Relaxed surfaces of SrBaGaO3CuSe (P4/nmm)

Miller indices refer to the conventional cell with roughly a = 3.9 Å, c = 16.3 Å. A slab's termination, or an adsorbate's site, needn't be the most stable one. Unless it was free, the lattice is the bulk crystal's, which may come from another functional.

A (001) slab (2 Ba, 2 Cu, 2 Ga, 6 O, 2 Se and 2 Sr atoms), relaxed in r2SCAN+rVV10:
16
Lattice="3.917 0 0 0 3.917 0 0 0 29.2876" pbc="T T F"
O 2.938 2.938 7.754
Ba 0.979 0.979 7.902
Ga 2.938 2.938 9.628
O 2.938 0.979 9.991
O 0.979 2.938 9.991
Sr 0.979 0.979 11.597
Se 2.938 2.938 13.114
Cu 2.938 0.979 14.644
Cu 0.979 2.938 14.644
Se 0.979 0.979 16.173
Sr 2.938 2.938 17.691
O 2.938 0.979 19.296
O 0.979 2.938 19.296
Ga 0.979 0.979 19.659
Ba 2.938 2.938 21.386
O 0.979 0.979 21.534

A (001) slab (4 Ba, 4 Cu, 4 Ga, 12 O, 4 Se and 4 Sr atoms), relaxed in r2SCAN+rVV10 with the first 18 atoms held:
32
Lattice="3.917 0 0 0 3.917 0 0 0 45.2604" pbc="T T F"
Cu 2.938 0.979 14.644
Cu 0.979 2.938 14.644
Se 0.979 0.979 16.157
Sr 2.938 2.938 17.59
O 2.938 0.979 19.155
O 0.979 2.938 19.155
Ga 0.979 0.979 19.504
Ba 2.938 2.938 21.212
O 0.979 0.979 21.388
O 2.938 2.938 23.873
Ba 0.979 0.979 24.049
Ga 2.938 2.938 25.756
O 2.938 0.979 26.106
O 0.979 2.938 26.106
Sr 0.979 0.979 27.67
Se 2.938 2.938 29.104
Cu 2.938 0.979 30.617
Cu 0.979 2.938 30.617
O 2.938 2.938 7.754
Ba 0.979 0.979 7.902
Ga 2.938 2.938 9.629
O 2.938 0.979 9.99
O 0.979 2.938 9.99
Sr 0.979 0.979 11.593
Se 2.938 2.938 13.11
Se 0.979 0.979 32.15
Sr 2.938 2.938 33.667
O 2.938 0.979 35.27
O 0.979 2.938 35.27
Ga 0.979 0.979 35.631
Ba 2.938 2.938 37.359
O 0.979 0.979 37.507
